Relaxed structures from a DFT study of the reaction Ga(CH3)3(g) → Ga(CH3)2* + CH3* (dissociative adsorption) at two atoms of one trimer (bare As and bare As) on clean GaAs(111)B-2×2

They can include metastable forms and reference structures, such as a clean host or a free molecule. Learned potentials proposed many of the starting structures, and made any amorphous part.

A slab (As48C3Ga37H27), relaxed in r2SCAN+rVV10 with the first 45 atoms held:
115
Lattice="13.834 0 0 6.917 11.9806 0 0 0 30" pbc="T T F"
H 3.171 0.087 6
H 5.406 1.204 6
H 12.173 2.704 6
H 10.088 4.08 6
H 12.323 5.197 6
H 5.256 6.697 6
H 17.005 8.073 6
H 5.406 9.191 6
H 12.173 10.691 6
As 4.611 0 6.51
As 11.528 3.994 6.51
As 4.611 7.987 6.51
H 11.528 0 7.4
H 1.153 1.997 7.4
H 8.07 1.997 7.4
H 4.611 3.994 7.4
H 8.07 5.99 7.4
H 14.987 5.99 7.4
H 11.528 7.987 7.4
H 8.07 9.984 7.4
H 14.987 9.984 7.4
Ga 4.611 0 8.97
Ga 11.528 0 8.97
Ga 1.153 1.997 8.97
Ga 8.07 1.997 8.97
Ga 4.611 3.994 8.97
Ga 11.528 3.994 8.97
Ga 8.07 5.99 8.97
Ga 14.987 5.99 8.97
Ga 4.611 7.987 8.97
Ga 11.528 7.987 8.97
Ga 8.07 9.984 8.97
Ga 14.987 9.984 8.97
As 0 0 9.785
As 6.917 0 9.785
As 3.458 1.997 9.785
As 10.375 1.997 9.785
As 6.917 3.994 9.785
As 13.834 3.994 9.785
As 3.459 5.99 9.785
As 10.376 5.99 9.785
As 6.917 7.987 9.785
As 13.834 7.987 9.785
As 10.376 9.984 9.785
As 17.293 9.984 9.785
Ga 13.783 0.001 12.202
Ga 3.501 2.016 12.222
Ga 10.417 1.971 12.227
Ga 6.866 3.991 12.198
Ga 3.497 5.972 12.223
Ga 10.418 6.012 12.222
Ga 13.782 7.989 12.2
Ga 10.421 9.967 12.224
Ga 17.332 10.007 12.226
Ga 13.811 3.992 12.269
Ga 6.896 7.991 12.268
Ga 13.814 11.978 12.273
As 2.301 0.001 12.84
As 9.218 3.992 12.832
As 16.132 7.99 12.838
As 9.228 -0.001 13.093
As 5.77 2.003 13.13
As 12.687 1.988 13.137
As 2.312 3.99 13.066
As 5.771 5.982 13.116
As 12.687 5.999 13.127
As 9.232 7.991 13.067
As 12.69 9.975 13.137
As 19.602 9.994 13.131
Ga 2.309 0.002 15.198
Ga 9.225 3.997 15.188
Ga 16.136 7.992 15.197
Ga 12.594 1.838 15.624
Ga 5.656 2.156 15.614
Ga 2.483 3.989 15.561
Ga 5.667 5.838 15.591
Ga 12.59 6.147 15.609
Ga 9.406 7.998 15.563
Ga 12.598 9.826 15.624
Ga 19.507 10.138 15.616
Ga 16.321 11.967 15.604
As 8.11 5.936 16.147
As 1.2 1.924 16.19
As 8.101 2.071 16.172
As 11.442 3.997 16.196
As 15.031 6.049 16.157
As 18.361 7.981 16.18
As 15.03 9.9 16.222
As 8.111 10.057 16.176
As 11.446 11.976 16.201
As 4.594 4.006 16.752
As 11.513 7.985 16.763
As 18.44 11.978 16.778
As 1.596 1.236 18.51
As 8.501 2.843 18.457
As 10.652 4.06 18.514
As 8.5 5.317 18.473
As 15.452 6.668 18.482
As 17.592 7.921 18.5
As 15.431 9.154 18.534
As 8.498 10.727 18.498
As 10.654 11.96 18.52
H 13.848 11.95 19.095
H 4.974 2.693 19.57
C 7.282 0.075 20.127
H 15.225 11.689 20.181
C 5.485 2.944 20.501
H 5.636 4.025 20.527
Ga 7.172 1.951 20.737
H 13.576 11.402 20.745
H 4.813 2.683 21.325
H 9.503 2.175 21.841
H 8.635 3.72 21.933
C 8.526 2.635 21.998
H 8.212 2.404 23.02

A slab (As48C3Ga37H27), relaxed in r2SCAN+rVV10 with the first 45 atoms held:
115
Lattice="13.834 0 0 6.917 11.9806 0 0 0 30" pbc="T T F"
H 3.171 0.087 6
H 5.406 1.204 6
H 12.173 2.704 6
H 10.088 4.08 6
H 12.323 5.197 6
H 5.256 6.697 6
H 17.005 8.073 6
H 5.406 9.191 6
H 12.173 10.691 6
As 4.611 0 6.51
As 11.528 3.994 6.51
As 4.611 7.987 6.51
H 11.528 0 7.4
H 1.153 1.997 7.4
H 8.07 1.997 7.4
H 4.611 3.994 7.4
H 8.07 5.99 7.4
H 14.987 5.99 7.4
H 11.528 7.987 7.4
H 8.07 9.984 7.4
H 14.987 9.984 7.4
Ga 4.611 0 8.97
Ga 11.528 0 8.97
Ga 1.153 1.997 8.97
Ga 8.07 1.997 8.97
Ga 4.611 3.994 8.97
Ga 11.528 3.994 8.97
Ga 8.07 5.99 8.97
Ga 14.987 5.99 8.97
Ga 4.611 7.987 8.97
Ga 11.528 7.987 8.97
Ga 8.07 9.984 8.97
Ga 14.987 9.984 8.97
As 0 0 9.785
As 6.917 0 9.785
As 3.458 1.997 9.785
As 10.375 1.997 9.785
As 6.917 3.994 9.785
As 13.834 3.994 9.785
As 3.459 5.99 9.785
As 10.376 5.99 9.785
As 6.917 7.987 9.785
As 13.834 7.987 9.785
As 10.376 9.984 9.785
As 17.293 9.984 9.785
Ga 13.782 0.001 12.201
Ga 3.501 2.016 12.223
Ga 10.418 1.975 12.227
Ga 6.865 3.995 12.199
Ga 3.499 5.971 12.223
Ga 10.417 6.013 12.224
Ga 13.784 7.986 12.198
Ga 10.417 9.965 12.223
Ga 17.334 10.006 12.226
Ga 6.897 -0.001 12.27
Ga 13.813 3.992 12.27
Ga 6.896 7.988 12.269
As 2.299 0 12.837
As 9.217 3.994 12.835
As 16.134 7.988 12.837
As 9.229 0 13.085
As 5.772 2.005 13.127
As 12.688 1.989 13.136
As 2.315 3.992 13.072
As 5.768 5.983 13.127
As 12.687 5.998 13.126
As 9.23 7.99 13.075
As 5.771 9.992 13.132
As 12.688 9.973 13.124
Ga 2.307 0.002 15.195
Ga 9.224 3.996 15.192
Ga 16.14 7.989 15.195
Ga 12.597 1.839 15.623
Ga 5.676 2.153 15.608
Ga 2.488 3.989 15.57
Ga 5.665 5.837 15.609
Ga 12.592 6.146 15.608
Ga 9.405 7.997 15.575
Ga 12.595 9.824 15.604
Ga 19.512 10.135 15.616
Ga 16.319 11.975 15.59
As 1.205 1.927 16.191
As 8.115 2.072 16.186
As 11.442 3.995 16.193
As 8.107 5.93 16.159
As 15.032 6.052 16.163
As 18.356 7.988 16.2
As 15.025 9.906 16.192
As 8.117 10.061 16.191
As 11.454 11.975 16.172
As 4.6 3.991 16.761
As 11.519 7.986 16.761
As 18.439 11.975 16.763
As 1.645 1.256 18.511
As 8.465 2.803 18.502
As 10.637 4.058 18.507
As 8.484 5.284 18.485
As 15.418 6.703 18.487
As 17.553 7.975 18.516
As 15.385 9.188 18.511
As 8.528 10.75 18.509
As 10.695 11.967 18.493
H 12.579 1.443 19.407
H 16.657 11.786 19.41
C 9.554 0.064 20.456
C 12.449 1.719 20.458
H 8.478 0.135 20.619
H 12.938 2.678 20.636
Ga 10.533 1.712 20.897
H 12.965 0.954 21.047
H 16.857 11.215 21.057
H 8.644 3.23 21.809
H 10.189 4.107 21.817
C 9.717 3.137 21.98
H 9.857 2.881 23.036

A slab (As48C3Ga37H27), relaxed in r2SCAN+rVV10 with the first 45 atoms held:
115
Lattice="13.834 0 0 6.917 11.9806 0 0 0 30" pbc="T T F"
H 3.171 0.087 6
H 5.406 1.204 6
H 12.173 2.704 6
H 10.088 4.08 6
H 12.323 5.197 6
H 5.256 6.697 6
H 17.005 8.073 6
H 5.406 9.191 6
H 12.173 10.691 6
As 4.611 0 6.51
As 11.528 3.994 6.51
As 4.611 7.987 6.51
H 11.528 0 7.4
H 1.153 1.997 7.4
H 8.07 1.997 7.4
H 4.611 3.994 7.4
H 8.07 5.99 7.4
H 14.987 5.99 7.4
H 11.528 7.987 7.4
H 8.07 9.984 7.4
H 14.987 9.984 7.4
Ga 4.611 0 8.97
Ga 11.528 0 8.97
Ga 1.153 1.997 8.97
Ga 8.07 1.997 8.97
Ga 4.611 3.994 8.97
Ga 11.528 3.994 8.97
Ga 8.07 5.99 8.97
Ga 14.987 5.99 8.97
Ga 4.611 7.987 8.97
Ga 11.528 7.987 8.97
Ga 8.07 9.984 8.97
Ga 14.987 9.984 8.97
As 0 0 9.785
As 6.917 0 9.785
As 3.458 1.997 9.785
As 10.375 1.997 9.785
As 6.917 3.994 9.785
As 13.834 3.994 9.785
As 3.459 5.99 9.785
As 10.376 5.99 9.785
As 6.917 7.987 9.785
As 13.834 7.987 9.785
As 10.376 9.984 9.785
As 17.293 9.984 9.785
Ga 13.774 0.012 12.205
Ga 3.492 2.014 12.22
Ga 10.421 1.985 12.23
Ga 6.89 3.997 12.209
Ga 3.506 5.964 12.225
Ga 10.411 6.001 12.229
Ga 13.789 7.992 12.189
Ga 10.407 9.953 12.226
Ga 17.336 10.002 12.22
Ga 6.893 0 12.26
Ga 13.807 3.994 12.267
Ga 6.899 7.985 12.269
As 16.139 7.983 12.829
As 9.21 11.976 12.836
As 9.231 3.987 12.909
As 5.764 2.006 13.107
As 2.307 3.991 13.07
As 5.778 5.979 13.135
As 12.694 6.011 13.096
As 9.224 7.974 13.094
As 5.771 9.991 13.12
As 12.686 9.977 13.107
As 16.144 11.979 13.056
As 12.682 2 13.162
Ga 16.146 7.972 15.185
Ga 9.21 11.965 15.192
Ga 9.265 3.987 15.291
Ga 16.308 11.946 15.547
Ga 5.636 2.137 15.575
Ga 2.461 3.993 15.567
Ga 5.677 5.832 15.618
Ga 12.591 6.131 15.558
Ga 9.403 7.969 15.605
Ga 12.582 9.812 15.576
Ga 19.501 10.131 15.597
Ga 12.584 1.856 15.666
As 8.066 2.012 16.148
As 1.198 1.913 16.192
As 15.022 6.06 16.169
As 18.36 7.98 16.189
As 15.019 9.892 16.158
As 8.099 10.042 16.182
As 11.436 11.958 16.172
As 11.5 4.038 16.298
As 8.102 5.897 16.257
As 4.58 3.986 16.73
As 11.539 7.978 16.744
As 18.408 11.958 16.741
As 1.627 1.238 18.507
As 8.378 2.632 18.471
As 8.541 5.13 18.55
As 15.409 6.741 18.488
As 17.562 7.987 18.502
As 15.411 9.227 18.481
As 8.486 10.733 18.5
As 10.661 11.926 18.492
As 11 4.855 18.569
H 5.842 2.607 18.869
H 12.542 1.336 19.201
H 6.597 1.033 19.255
C 6.694 2.116 19.336
Ga 10.558 2.815 19.944
H 11.376 0.395 20.133
C 11.869 1.366 20.056
H 6.767 2.399 20.386
H 12.458 1.527 20.963
H 8.78 4.059 21.434
C 9.564 3.316 21.586
H 9.119 2.425 22.035
H 10.281 3.727 22.301

A slab (As48C3Ga37H27), relaxed in r2SCAN+rVV10 with the first 45 atoms held:
115
Lattice="13.834 0 0 6.917 11.9806 0 0 0 30" pbc="T T F"
H 3.171 0.087 6
H 5.406 1.204 6
H 12.173 2.704 6
H 10.088 4.08 6
H 12.323 5.197 6
H 5.256 6.697 6
H 17.005 8.073 6
H 5.406 9.191 6
H 12.173 10.691 6
As 4.611 0 6.51
As 11.528 3.994 6.51
As 4.611 7.987 6.51
H 11.528 0 7.4
H 1.153 1.997 7.4
H 8.07 1.997 7.4
H 4.611 3.994 7.4
H 8.07 5.99 7.4
H 14.987 5.99 7.4
H 11.528 7.987 7.4
H 8.07 9.984 7.4
H 14.987 9.984 7.4
Ga 4.611 0 8.97
Ga 11.528 0 8.97
Ga 1.153 1.997 8.97
Ga 8.07 1.997 8.97
Ga 4.611 3.994 8.97
Ga 11.528 3.994 8.97
Ga 8.07 5.99 8.97
Ga 14.987 5.99 8.97
Ga 4.611 7.987 8.97
Ga 11.528 7.987 8.97
Ga 8.07 9.984 8.97
Ga 14.987 9.984 8.97
As 0 0 9.785
As 6.917 0 9.785
As 3.458 1.997 9.785
As 10.375 1.997 9.785
As 6.917 3.994 9.785
As 13.834 3.994 9.785
As 3.459 5.99 9.785
As 10.376 5.99 9.785
As 6.917 7.987 9.785
As 13.834 7.987 9.785
As 10.376 9.984 9.785
As 17.293 9.984 9.785
Ga 13.774 0.013 12.205
Ga 3.492 2.014 12.22
Ga 10.42 1.985 12.23
Ga 6.89 3.996 12.208
Ga 3.506 5.964 12.225
Ga 10.411 6 12.229
Ga 13.789 7.992 12.189
Ga 10.407 9.953 12.226
Ga 17.336 10.001 12.22
Ga 6.893 0 12.26
Ga 13.808 3.994 12.267
Ga 6.899 7.985 12.269
As 16.138 7.983 12.829
As 9.21 11.976 12.835
As 9.23 3.987 12.909
As 5.765 2.006 13.107
As 2.307 3.991 13.069
As 5.778 5.98 13.134
As 12.694 6.011 13.096
As 9.224 7.974 13.094
As 5.772 9.991 13.119
As 12.687 9.977 13.107
As 16.144 11.979 13.056
As 12.682 2 13.161
Ga 16.146 7.972 15.185
Ga 9.212 11.966 15.192
Ga 9.266 3.987 15.291
Ga 16.307 11.945 15.547
Ga 5.637 2.136 15.576
Ga 2.461 3.993 15.566
Ga 5.68 5.831 15.617
Ga 12.59 6.13 15.56
Ga 9.403 7.971 15.605
Ga 12.583 9.811 15.577
Ga 19.501 10.129 15.595
Ga 12.584 1.854 15.663
As 8.067 2.012 16.149
As 1.199 1.913 16.19
As 15.022 6.06 16.169
As 18.361 7.98 16.188
As 15.02 9.892 16.159
As 8.099 10.043 16.182
As 11.437 11.957 16.173
As 11.5 4.037 16.297
As 8.103 5.897 16.257
As 4.581 3.986 16.729
As 11.538 7.978 16.745
As 18.409 11.957 16.738
As 1.626 1.239 18.507
As 8.376 2.632 18.474
As 8.542 5.129 18.55
As 15.412 6.74 18.489
As 17.565 7.987 18.501
As 15.413 9.226 18.482
As 8.485 10.733 18.5
As 10.66 11.926 18.493
As 11.001 4.851 18.569
H 5.839 2.609 18.861
H 12.542 1.332 19.196
H 6.591 1.035 19.252
C 6.689 2.118 19.333
Ga 10.559 2.811 19.945
C 11.866 1.358 20.048
H 11.37 0.389 20.115
H 6.756 2.401 20.383
H 12.452 1.509 20.959
H 8.791 4.049 21.453
C 9.574 3.305 21.593
H 9.132 2.409 22.036
H 10.296 3.708 22.308

A slab (As48C3Ga37H27), relaxed in r2SCAN+rVV10 with the first 45 atoms held:
115
Lattice="13.834 0 0 6.917 11.9806 0 0 0 30" pbc="T T F"
H 3.171 0.087 6
H 5.406 1.204 6
H 12.173 2.704 6
H 10.088 4.08 6
H 12.323 5.197 6
H 5.256 6.697 6
H 17.005 8.073 6
H 5.406 9.191 6
H 12.173 10.691 6
As 4.611 0 6.51
As 11.528 3.994 6.51
As 4.611 7.987 6.51
H 11.528 0 7.4
H 1.153 1.997 7.4
H 8.07 1.997 7.4
H 4.611 3.994 7.4
H 8.07 5.99 7.4
H 14.987 5.99 7.4
H 11.528 7.987 7.4
H 8.07 9.984 7.4
H 14.987 9.984 7.4
Ga 4.611 0 8.97
Ga 11.528 0 8.97
Ga 1.153 1.997 8.97
Ga 8.07 1.997 8.97
Ga 4.611 3.994 8.97
Ga 11.528 3.994 8.97
Ga 8.07 5.99 8.97
Ga 14.987 5.99 8.97
Ga 4.611 7.987 8.97
Ga 11.528 7.987 8.97
Ga 8.07 9.984 8.97
Ga 14.987 9.984 8.97
As 0 0 9.785
As 6.917 0 9.785
As 3.458 1.997 9.785
As 10.375 1.997 9.785
As 6.917 3.994 9.785
As 13.834 3.994 9.785
As 3.459 5.99 9.785
As 10.376 5.99 9.785
As 6.917 7.987 9.785
As 13.834 7.987 9.785
As 10.376 9.984 9.785
As 17.293 9.984 9.785
Ga 13.774 0.013 12.205
Ga 3.492 2.014 12.22
Ga 10.419 1.985 12.23
Ga 6.89 3.997 12.209
Ga 3.506 5.964 12.225
Ga 10.411 6 12.229
Ga 13.788 7.992 12.189
Ga 10.407 9.953 12.227
Ga 17.336 10.001 12.22
Ga 6.893 0 12.26
Ga 13.808 3.994 12.267
Ga 6.899 7.985 12.268
As 16.138 7.983 12.829
As 9.21 11.976 12.836
As 9.231 3.987 12.909
As 5.765 2.005 13.107
As 2.307 3.991 13.069
As 5.778 5.98 13.134
As 12.694 6.011 13.097
As 9.224 7.974 13.094
As 5.772 9.991 13.118
As 12.686 9.978 13.108
As 16.144 11.979 13.055
As 12.682 2.001 13.16
Ga 16.145 7.971 15.185
Ga 9.212 11.966 15.193
Ga 9.267 3.988 15.292
Ga 16.306 11.946 15.544
Ga 5.636 2.134 15.576
Ga 2.461 3.992 15.567
Ga 5.68 5.829 15.616
Ga 12.59 6.13 15.561
Ga 9.402 7.971 15.605
Ga 12.583 9.811 15.578
Ga 19.5 10.128 15.593
Ga 12.583 1.855 15.663
As 8.068 2.012 16.147
As 1.197 1.914 16.19
As 15.022 6.06 16.169
As 18.361 7.979 16.186
As 15.02 9.892 16.159
As 8.098 10.043 16.181
As 11.436 11.957 16.176
As 11.499 4.037 16.301
As 8.102 5.897 16.258
As 4.581 3.985 16.729
As 11.537 7.978 16.745
As 18.407 11.955 16.735
As 1.617 1.239 18.506
As 8.383 2.626 18.471
As 8.538 5.126 18.549
As 15.413 6.74 18.489
As 17.566 7.989 18.5
As 15.413 9.227 18.482
As 8.482 10.733 18.499
As 10.654 11.93 18.495
As 10.997 4.861 18.57
H 5.843 2.578 18.853
H 12.461 1.26 19.161
H 6.614 1.017 19.261
C 6.698 2.102 19.331
Ga 10.558 2.823 19.952
C 11.894 1.399 20.079
H 11.43 0.448 20.344
H 6.76 2.398 20.378
H 12.584 1.679 20.88
H 8.754 4.038 21.432
C 9.549 3.309 21.588
H 9.119 2.412 22.039
H 10.256 3.736 22.306
